Relaxed structures from a DFT study of Ir(C2H4)2Cp adsorbed on Ir(111)

They can include metastable forms and reference structures, such as a clean host or a free molecule. Learned potentials proposed many of the starting structures, and made any amorphous part.

A slab (C9H13Ir151), relaxed in rev-vdW-DF2 with the first 100 atoms held:
173
Lattice="13.643 0 0 -6.8215 11.8152 0 0 0 32.5" pbc="T T F"
Ir 1.364 0.788 6
Ir 4.093 0.788 6
Ir 6.821 0.788 6
Ir 9.55 0.788 6
Ir 12.279 0.788 6
Ir 0 3.151 6
Ir 2.729 3.151 6
Ir 5.457 3.151 6
Ir 8.186 3.151 6
Ir 10.914 3.151 6
Ir -1.364 5.514 6
Ir 1.364 5.514 6
Ir 4.093 5.514 6
Ir 6.822 5.514 6
Ir 9.55 5.514 6
Ir -2.729 7.877 6
Ir 0 7.877 6
Ir 2.729 7.877 6
Ir 5.457 7.877 6
Ir 8.186 7.877 6
Ir -4.093 10.24 6
Ir -1.364 10.24 6
Ir 1.364 10.24 6
Ir 4.093 10.24 6
Ir 6.822 10.24 6
Ir 0 0 8.228
Ir 2.729 0 8.228
Ir 5.457 0 8.228
Ir 8.186 0 8.228
Ir 10.914 0 8.228
Ir -1.364 2.363 8.228
Ir 1.364 2.363 8.228
Ir 4.093 2.363 8.228
Ir 6.822 2.363 8.228
Ir 9.55 2.363 8.228
Ir -2.729 4.726 8.228
Ir 0 4.726 8.228
Ir 2.729 4.726 8.228
Ir 5.457 4.726 8.228
Ir 8.186 4.726 8.228
Ir -4.093 7.089 8.228
Ir -1.364 7.089 8.228
Ir 1.364 7.089 8.228
Ir 4.093 7.089 8.228
Ir 6.821 7.089 8.228
Ir -5.457 9.452 8.228
Ir -2.729 9.452 8.228
Ir 0 9.452 8.228
Ir 2.729 9.452 8.228
Ir 5.457 9.452 8.228
Ir 0 1.575 10.456
Ir 2.729 1.575 10.456
Ir 5.457 1.575 10.456
Ir 8.186 1.575 10.456
Ir 10.914 1.575 10.456
Ir -1.364 3.938 10.456
Ir 1.364 3.938 10.456
Ir 4.093 3.938 10.456
Ir 6.822 3.938 10.456
Ir 9.55 3.938 10.456
Ir -2.729 6.301 10.456
Ir 0 6.301 10.456
Ir 2.729 6.301 10.456
Ir 5.457 6.301 10.456
Ir 8.186 6.301 10.456
Ir -4.093 8.665 10.456
Ir -1.364 8.665 10.456
Ir 1.364 8.665 10.456
Ir 4.093 8.665 10.456
Ir 6.821 8.665 10.456
Ir -5.457 11.027 10.456
Ir -2.729 11.027 10.456
Ir 0 11.027 10.456
Ir 2.729 11.027 10.456
Ir 5.457 11.027 10.456
Ir 1.364 0.788 12.684
Ir 4.093 0.788 12.684
Ir 6.821 0.788 12.684
Ir 9.55 0.788 12.684
Ir 12.279 0.788 12.684
Ir 0 3.151 12.684
Ir 2.729 3.151 12.684
Ir 5.457 3.151 12.684
Ir 8.186 3.151 12.684
Ir 10.914 3.151 12.684
Ir -1.364 5.514 12.684
Ir 1.364 5.514 12.684
Ir 4.093 5.514 12.684
Ir 6.822 5.514 12.684
Ir 9.55 5.514 12.684
Ir -2.729 7.877 12.684
Ir 0 7.877 12.684
Ir 2.729 7.877 12.684
Ir 5.457 7.877 12.684
Ir 8.186 7.877 12.684
Ir -4.093 10.24 12.684
Ir -1.364 10.24 12.684
Ir 1.364 10.24 12.684
Ir 4.093 10.24 12.684
Ir 6.822 10.24 12.684
Ir 0.001 -0.001 14.9
Ir 8.189 -0.001 14.898
Ir -1.365 2.366 14.903
Ir 1.365 2.364 14.902
Ir 4.095 2.363 14.901
Ir 6.826 2.363 14.901
Ir 9.551 2.363 14.901
Ir -2.731 4.739 14.909
Ir -0.003 4.729 14.901
Ir 2.73 4.726 14.902
Ir 5.464 4.727 14.9
Ir 8.192 4.731 14.906
Ir -1.378 7.084 14.912
Ir 1.362 7.089 14.904
Ir 4.096 7.088 14.902
Ir 6.834 7.085 14.914
Ir 9.548 7.091 14.928
Ir -5.445 9.444 14.922
Ir -2.732 9.444 14.915
Ir 5.465 9.447 14.903
Ir 0.001 9.451 14.899
Ir 2.733 9.45 14.899
Ir -4.09 11.811 14.898
Ir -1.361 11.814 14.899
Ir 4.096 11.814 14.899
Ir -0.002 1.581 17.089
Ir 2.73 1.579 17.086
Ir 5.458 1.576 17.087
Ir 8.187 1.569 17.086
Ir 10.917 1.566 17.086
Ir -1.357 3.937 17.086
Ir 1.365 3.939 17.086
Ir 4.091 3.937 17.085
Ir 6.808 3.923 17.085
Ir 9.556 3.901 17.071
Ir 0.007 6.296 17.088
Ir 2.725 6.3 17.09
Ir 5.44 6.296 17.083
Ir -1.321 8.681 17.068
Ir 1.374 8.667 17.086
Ir 4.094 8.666 17.087
Ir 6.801 8.671 17.078
Ir 0.007 11.031 17.086
Ir 2.731 11.027 17.085
Ir 5.456 11.028 17.087
Ir -5.466 11.055 17.08
Ir -2.72 11.054 17.083
Ir -2.736 6.297 17.185
Ir 8.165 6.26 17.162
Ir -4.074 8.704 17.161
C -3.468 6.705 19.195
C 8.729 6.256 19.275
C -3.54 8.204 19.358
H -2.66 8.825 19.54
H 8.543 5.244 19.651
H -2.702 6.136 19.754
C -4.889 8.583 19.776
C 7.983 7.379 19.91
H -5.239 9.604 19.913
H 6.905 7.358 20.071
Ir -4.181 7.435 21.499
H -1.513 6.948 21.746
H -2.32 9.277 22.239
H 6.989 8.03 22.43
C -2.3 7.104 22.491
C -2.758 8.419 22.757
H 7.907 5.734 22.911
C 7.971 7.927 22.899
C 8.494 6.62 23.173
H -2.35 6.336 23.266
H 8.243 8.769 23.54
H -3.177 8.658 23.739
H 9.15 6.48 24.038

A slab (C9H13Ir151), relaxed in rev-vdW-DF2 with the first 100 atoms held:
173
Lattice="13.643 0 0 -6.8215 11.8152 0 0 0 32.5" pbc="T T F"
Ir 1.364 0.788 6
Ir 4.093 0.788 6
Ir 6.821 0.788 6
Ir 9.55 0.788 6
Ir 12.279 0.788 6
Ir 0 3.151 6
Ir 2.729 3.151 6
Ir 5.457 3.151 6
Ir 8.186 3.151 6
Ir 10.914 3.151 6
Ir -1.364 5.514 6
Ir 1.364 5.514 6
Ir 4.093 5.514 6
Ir 6.822 5.514 6
Ir 9.55 5.514 6
Ir -2.729 7.877 6
Ir 0 7.877 6
Ir 2.729 7.877 6
Ir 5.457 7.877 6
Ir 8.186 7.877 6
Ir -4.093 10.24 6
Ir -1.364 10.24 6
Ir 1.364 10.24 6
Ir 4.093 10.24 6
Ir 6.822 10.24 6
Ir 0 0 8.228
Ir 2.729 0 8.228
Ir 5.457 0 8.228
Ir 8.186 0 8.228
Ir 10.914 0 8.228
Ir -1.364 2.363 8.228
Ir 1.364 2.363 8.228
Ir 4.093 2.363 8.228
Ir 6.822 2.363 8.228
Ir 9.55 2.363 8.228
Ir -2.729 4.726 8.228
Ir 0 4.726 8.228
Ir 2.729 4.726 8.228
Ir 5.457 4.726 8.228
Ir 8.186 4.726 8.228
Ir -4.093 7.089 8.228
Ir -1.364 7.089 8.228
Ir 1.364 7.089 8.228
Ir 4.093 7.089 8.228
Ir 6.821 7.089 8.228
Ir -5.457 9.452 8.228
Ir -2.729 9.452 8.228
Ir 0 9.452 8.228
Ir 2.729 9.452 8.228
Ir 5.457 9.452 8.228
Ir 0 1.575 10.456
Ir 2.729 1.575 10.456
Ir 5.457 1.575 10.456
Ir 8.186 1.575 10.456
Ir 10.914 1.575 10.456
Ir -1.364 3.938 10.456
Ir 1.364 3.938 10.456
Ir 4.093 3.938 10.456
Ir 6.822 3.938 10.456
Ir 9.55 3.938 10.456
Ir -2.729 6.301 10.456
Ir 0 6.301 10.456
Ir 2.729 6.301 10.456
Ir 5.457 6.301 10.456
Ir 8.186 6.301 10.456
Ir -4.093 8.665 10.456
Ir -1.364 8.665 10.456
Ir 1.364 8.665 10.456
Ir 4.093 8.665 10.456
Ir 6.821 8.665 10.456
Ir -5.457 11.027 10.456
Ir -2.729 11.027 10.456
Ir 0 11.027 10.456
Ir 2.729 11.027 10.456
Ir 5.457 11.027 10.456
Ir 1.364 0.788 12.684
Ir 4.093 0.788 12.684
Ir 6.821 0.788 12.684
Ir 9.55 0.788 12.684
Ir 12.279 0.788 12.684
Ir 0 3.151 12.684
Ir 2.729 3.151 12.684
Ir 5.457 3.151 12.684
Ir 8.186 3.151 12.684
Ir 10.914 3.151 12.684
Ir -1.364 5.514 12.684
Ir 1.364 5.514 12.684
Ir 4.093 5.514 12.684
Ir 6.822 5.514 12.684
Ir 9.55 5.514 12.684
Ir -2.729 7.877 12.684
Ir 0 7.877 12.684
Ir 2.729 7.877 12.684
Ir 5.457 7.877 12.684
Ir 8.186 7.877 12.684
Ir -4.093 10.24 12.684
Ir -1.364 10.24 12.684
Ir 1.364 10.24 12.684
Ir 4.093 10.24 12.684
Ir 6.822 10.24 12.684
Ir 5.457 0 14.903
Ir 8.188 -0.001 14.903
Ir 10.919 0 14.905
Ir -1.363 2.36 14.902
Ir 1.368 2.357 14.902
Ir 4.096 2.36 14.902
Ir 6.823 2.362 14.905
Ir 9.553 2.362 14.904
Ir -2.727 4.724 14.902
Ir 0.003 4.724 14.904
Ir 2.731 4.724 14.903
Ir 5.46 4.725 14.903
Ir 8.188 4.725 14.904
Ir -4.094 7.089 14.903
Ir -1.363 7.087 14.9
Ir 1.366 7.088 14.905
Ir 4.096 7.088 14.904
Ir 6.825 7.089 14.904
Ir -5.455 9.463 14.918
Ir -2.73 9.454 14.902
Ir 0.003 9.452 14.9
Ir 2.732 9.451 14.903
Ir 5.463 9.453 14.902
Ir -6.809 11.808 14.923
Ir -4.098 11.809 14.921
Ir -0.007 1.595 17.079
Ir 2.737 1.594 17.085
Ir 5.46 1.575 17.092
Ir 8.186 1.576 17.089
Ir 10.913 1.576 17.09
Ir -1.366 3.941 17.089
Ir 1.364 3.939 17.09
Ir 4.094 3.94 17.09
Ir 6.823 3.938 17.089
Ir 9.55 3.938 17.089
Ir -2.728 6.299 17.088
Ir 0.001 6.302 17.088
Ir 2.729 6.301 17.087
Ir 5.455 6.297 17.091
Ir 8.187 6.298 17.092
Ir 6.812 8.647 17.085
Ir -4.085 8.654 17.08
Ir -1.358 8.661 17.082
Ir 1.365 8.664 17.088
Ir 4.091 8.663 17.089
Ir -2.711 11.025 17.087
Ir 0.002 11.027 17.09
Ir 2.727 11.027 17.089
Ir 5.438 11.024 17.083
Ir -5.461 11.021 17.218
C -5.604 11.151 19.329
H -4.371 11.02 19.378
H 1.004 0.372 19.614
H -2.069 8.827 19.687
H 7.239 9.154 19.776
H 9.269 7.517 20.133
C 7.376 10.167 20.176
C -2.631 8.843 20.622
H 2.852 1.231 20.679
H 6.524 10.516 20.768
C -3.877 8.17 20.85
Ir -4.352 10.346 21.072
C 2.863 0.582 21.559
H 0.69 0.522 21.756
C -2.308 9.592 21.778
H -1.44 10.235 21.896
C 1.639 0.168 22.165
H 3.769 0.671 22.164
C -4.308 8.465 22.194
H 8.455 8.07 22.693
C -3.352 9.382 22.753
H -5.215 11.771 23.236
H -3.385 9.805 23.755

A slab (C9H13Ir151), relaxed in rev-vdW-DF2 with the first 100 atoms held:
173
Lattice="13.643 0 0 -6.8215 11.8152 0 0 0 32.5" pbc="T T F"
Ir 1.364 0.788 6
Ir 4.093 0.788 6
Ir 6.821 0.788 6
Ir 9.55 0.788 6
Ir 12.279 0.788 6
Ir 0 3.151 6
Ir 2.729 3.151 6
Ir 5.457 3.151 6
Ir 8.186 3.151 6
Ir 10.914 3.151 6
Ir -1.364 5.514 6
Ir 1.364 5.514 6
Ir 4.093 5.514 6
Ir 6.822 5.514 6
Ir 9.55 5.514 6
Ir -2.729 7.877 6
Ir 0 7.877 6
Ir 2.729 7.877 6
Ir 5.457 7.877 6
Ir 8.186 7.877 6
Ir -4.093 10.24 6
Ir -1.364 10.24 6
Ir 1.364 10.24 6
Ir 4.093 10.24 6
Ir 6.822 10.24 6
Ir 0 0 8.228
Ir 2.729 0 8.228
Ir 5.457 0 8.228
Ir 8.186 0 8.228
Ir 10.914 0 8.228
Ir -1.364 2.363 8.228
Ir 1.364 2.363 8.228
Ir 4.093 2.363 8.228
Ir 6.822 2.363 8.228
Ir 9.55 2.363 8.228
Ir -2.729 4.726 8.228
Ir 0 4.726 8.228
Ir 2.729 4.726 8.228
Ir 5.457 4.726 8.228
Ir 8.186 4.726 8.228
Ir -4.093 7.089 8.228
Ir -1.364 7.089 8.228
Ir 1.364 7.089 8.228
Ir 4.093 7.089 8.228
Ir 6.821 7.089 8.228
Ir -5.457 9.452 8.228
Ir -2.729 9.452 8.228
Ir 0 9.452 8.228
Ir 2.729 9.452 8.228
Ir 5.457 9.452 8.228
Ir 0 1.575 10.456
Ir 2.729 1.575 10.456
Ir 5.457 1.575 10.456
Ir 8.186 1.575 10.456
Ir 10.914 1.575 10.456
Ir -1.364 3.938 10.456
Ir 1.364 3.938 10.456
Ir 4.093 3.938 10.456
Ir 6.822 3.938 10.456
Ir 9.55 3.938 10.456
Ir -2.729 6.301 10.456
Ir 0 6.301 10.456
Ir 2.729 6.301 10.456
Ir 5.457 6.301 10.456
Ir 8.186 6.301 10.456
Ir -4.093 8.665 10.456
Ir -1.364 8.665 10.456
Ir 1.364 8.665 10.456
Ir 4.093 8.665 10.456
Ir 6.821 8.665 10.456
Ir -5.457 11.027 10.456
Ir -2.729 11.027 10.456
Ir 0 11.027 10.456
Ir 2.729 11.027 10.456
Ir 5.457 11.027 10.456
Ir 1.364 0.788 12.684
Ir 4.093 0.788 12.684
Ir 6.821 0.788 12.684
Ir 9.55 0.788 12.684
Ir 12.279 0.788 12.684
Ir 0 3.151 12.684
Ir 2.729 3.151 12.684
Ir 5.457 3.151 12.684
Ir 8.186 3.151 12.684
Ir 10.914 3.151 12.684
Ir -1.364 5.514 12.684
Ir 1.364 5.514 12.684
Ir 4.093 5.514 12.684
Ir 6.822 5.514 12.684
Ir 9.55 5.514 12.684
Ir -2.729 7.877 12.684
Ir 0 7.877 12.684
Ir 2.729 7.877 12.684
Ir 5.457 7.877 12.684
Ir 8.186 7.877 12.684
Ir -4.093 10.24 12.684
Ir -1.364 10.24 12.684
Ir 1.364 10.24 12.684
Ir 4.093 10.24 12.684
Ir 6.822 10.24 12.684
Ir 0.003 -0.001 14.903
Ir 8.188 -0.001 14.903
Ir 10.917 -0.001 14.905
Ir -1.361 2.362 14.903
Ir 1.37 2.363 14.9
Ir 4.097 2.37 14.919
Ir 6.822 2.363 14.903
Ir 9.552 2.362 14.903
Ir -2.726 4.725 14.902
Ir 0.004 4.726 14.904
Ir 2.742 4.72 14.922
Ir 5.453 4.718 14.92
Ir 8.188 4.726 14.902
Ir -4.091 7.088 14.904
Ir -1.364 7.089 14.901
Ir 1.366 7.087 14.902
Ir 4.096 7.085 14.9
Ir 6.824 7.087 14.902
Ir -5.455 9.451 14.902
Ir -2.726 9.451 14.904
Ir 0.002 9.451 14.902
Ir 2.731 9.45 14.903
Ir 5.46 9.451 14.902
Ir -4.09 11.813 14.901
Ir -1.364 11.814 14.902
Ir -0.003 1.573 17.089
Ir 2.719 1.553 17.08
Ir 5.471 1.562 17.084
Ir 8.189 1.574 17.089
Ir 10.915 1.574 17.088
Ir -1.368 3.938 17.09
Ir 1.342 3.935 17.082
Ir 6.84 3.933 17.084
Ir 9.552 3.939 17.088
Ir -2.728 6.302 17.088
Ir -0.003 6.304 17.088
Ir 2.719 6.324 17.08
Ir 5.471 6.321 17.079
Ir 8.189 6.301 17.09
Ir -4.092 8.664 17.088
Ir -1.364 8.663 17.088
Ir 1.363 8.668 17.089
Ir 4.093 8.669 17.088
Ir 6.824 8.667 17.089
Ir -5.458 11.024 17.089
Ir -2.727 11.025 17.089
Ir 0.001 11.026 17.087
Ir 2.73 11.028 17.088
Ir 5.458 11.027 17.088
Ir 4.091 3.938 17.185
C 4.057 3.961 19.488
H 4.938 3.312 19.58
H 4.959 6.024 19.822
H 2.396 2.461 19.88
C 2.738 3.494 19.934
C 4.099 5.364 19.932
C 1.942 4.606 20.318
C 2.779 5.769 20.313
H 2.461 6.782 20.548
H 0.884 4.58 20.567
Ir 3.642 4.332 21.825
H 2.646 1.879 22.445
H 6.272 4.544 22.438
H 4.935 6.664 22.386
C 3.235 2.61 23.006
C 5.36 4.624 23.037
C 4.607 5.832 23.014
H 4.117 2.191 23.496
H 1.504 3.878 23.457
C 2.582 3.747 23.573
H 5.36 4.009 23.942
H 4.013 6.13 23.879
H 2.987 4.199 24.484

A slab (C9H13Ir151), relaxed in rev-vdW-DF2 with the first 100 atoms held:
173
Lattice="13.643 0 0 -6.8215 11.8152 0 0 0 32.5" pbc="T T F"
Ir 1.364 0.788 6
Ir 4.093 0.788 6
Ir 6.821 0.788 6
Ir 9.55 0.788 6
Ir 12.279 0.788 6
Ir 0 3.151 6
Ir 2.729 3.151 6
Ir 5.457 3.151 6
Ir 8.186 3.151 6
Ir 10.914 3.151 6
Ir -1.364 5.514 6
Ir 1.364 5.514 6
Ir 4.093 5.514 6
Ir 6.822 5.514 6
Ir 9.55 5.514 6
Ir -2.729 7.877 6
Ir 0 7.877 6
Ir 2.729 7.877 6
Ir 5.457 7.877 6
Ir 8.186 7.877 6
Ir -4.093 10.24 6
Ir -1.364 10.24 6
Ir 1.364 10.24 6
Ir 4.093 10.24 6
Ir 6.822 10.24 6
Ir 0 0 8.228
Ir 2.729 0 8.228
Ir 5.457 0 8.228
Ir 8.186 0 8.228
Ir 10.914 0 8.228
Ir -1.364 2.363 8.228
Ir 1.364 2.363 8.228
Ir 4.093 2.363 8.228
Ir 6.822 2.363 8.228
Ir 9.55 2.363 8.228
Ir -2.729 4.726 8.228
Ir 0 4.726 8.228
Ir 2.729 4.726 8.228
Ir 5.457 4.726 8.228
Ir 8.186 4.726 8.228
Ir -4.093 7.089 8.228
Ir -1.364 7.089 8.228
Ir 1.364 7.089 8.228
Ir 4.093 7.089 8.228
Ir 6.821 7.089 8.228
Ir -5.457 9.452 8.228
Ir -2.729 9.452 8.228
Ir 0 9.452 8.228
Ir 2.729 9.452 8.228
Ir 5.457 9.452 8.228
Ir 0 1.575 10.456
Ir 2.729 1.575 10.456
Ir 5.457 1.575 10.456
Ir 8.186 1.575 10.456
Ir 10.914 1.575 10.456
Ir -1.364 3.938 10.456
Ir 1.364 3.938 10.456
Ir 4.093 3.938 10.456
Ir 6.822 3.938 10.456
Ir 9.55 3.938 10.456
Ir -2.729 6.301 10.456
Ir 0 6.301 10.456
Ir 2.729 6.301 10.456
Ir 5.457 6.301 10.456
Ir 8.186 6.301 10.456
Ir -4.093 8.665 10.456
Ir -1.364 8.665 10.456
Ir 1.364 8.665 10.456
Ir 4.093 8.665 10.456
Ir 6.821 8.665 10.456
Ir -5.457 11.027 10.456
Ir -2.729 11.027 10.456
Ir 0 11.027 10.456
Ir 2.729 11.027 10.456
Ir 5.457 11.027 10.456
Ir 1.364 0.788 12.684
Ir 4.093 0.788 12.684
Ir 6.821 0.788 12.684
Ir 9.55 0.788 12.684
Ir 12.279 0.788 12.684
Ir 0 3.151 12.684
Ir 2.729 3.151 12.684
Ir 5.457 3.151 12.684
Ir 8.186 3.151 12.684
Ir 10.914 3.151 12.684
Ir -1.364 5.514 12.684
Ir 1.364 5.514 12.684
Ir 4.093 5.514 12.684
Ir 6.822 5.514 12.684
Ir 9.55 5.514 12.684
Ir -2.729 7.877 12.684
Ir 0 7.877 12.684
Ir 2.729 7.877 12.684
Ir 5.457 7.877 12.684
Ir 8.186 7.877 12.684
Ir -4.093 10.24 12.684
Ir -1.364 10.24 12.684
Ir 1.364 10.24 12.684
Ir 4.093 10.24 12.684
Ir 6.822 10.24 12.684
Ir 10.917 -0.001 14.905
Ir -1.362 2.362 14.905
Ir 1.367 2.361 14.903
Ir 4.096 2.361 14.903
Ir 6.824 2.361 14.903
Ir 9.553 2.361 14.901
Ir -2.724 4.725 14.902
Ir -0.001 4.726 14.903
Ir 2.731 4.725 14.903
Ir 5.46 4.725 14.905
Ir 8.19 4.724 14.901
Ir -4.085 7.089 14.901
Ir -1.361 7.097 14.919
Ir 1.362 7.09 14.902
Ir 4.095 7.088 14.903
Ir 6.824 7.089 14.9
Ir -2.716 9.444 14.923
Ir -0.007 9.445 14.922
Ir -5.452 9.452 14.903
Ir 2.729 9.453 14.902
Ir 5.46 9.451 14.903
Ir -6.818 11.814 14.903
Ir -4.09 11.811 14.905
Ir -1.361 11.809 14.902
Ir 1.367 11.812 14.905
Ir 0.001 1.574 17.089
Ir 2.728 1.578 17.09
Ir 5.458 1.577 17.089
Ir 8.189 1.579 17.09
Ir 10.915 1.575 17.089
Ir -1.363 3.936 17.091
Ir 1.365 3.937 17.089
Ir 4.095 3.938 17.088
Ir 6.823 3.938 17.088
Ir 9.55 3.934 17.09
Ir -2.736 6.286 17.084
Ir 0.015 6.286 17.085
Ir 2.732 6.301 17.089
Ir 5.459 6.3 17.088
Ir 8.182 6.3 17.084
Ir -4.107 8.66 17.084
Ir 1.388 8.66 17.079
Ir 4.098 8.665 17.089
Ir 6.822 8.664 17.091
Ir -5.459 11.028 17.091
Ir -2.734 11.045 17.083
Ir 0.009 11.048 17.085
Ir 2.732 11.027 17.09
Ir 5.459 11.028 17.089
Ir -1.368 8.671 17.218
C -1.179 8.769 19.327
H -1.568 7.588 19.363
H -0.116 8.751 19.598
H 9.442 5.808 19.659
H -2.948 9.973 19.824
H 8.664 8.328 20.18
C -1.985 9.612 20.201
C 9.594 6.332 20.603
H 0.346 6.742 20.611
H -1.449 10.351 20.806
C -4.437 7.686 20.873
Ir -2.207 7.681 21.061
C -0.279 6.85 21.502
C 10.277 5.828 21.736
H 0.128 8.981 21.742
H 10.724 4.841 21.821
H -0.376 5.932 22.087
C -0.415 8.12 22.138
C -4.037 8.01 22.22
C -3.336 6.867 22.739
H -4.229 8.94 22.747
H -0.6 8.172 23.214
H -2.901 6.783 23.732
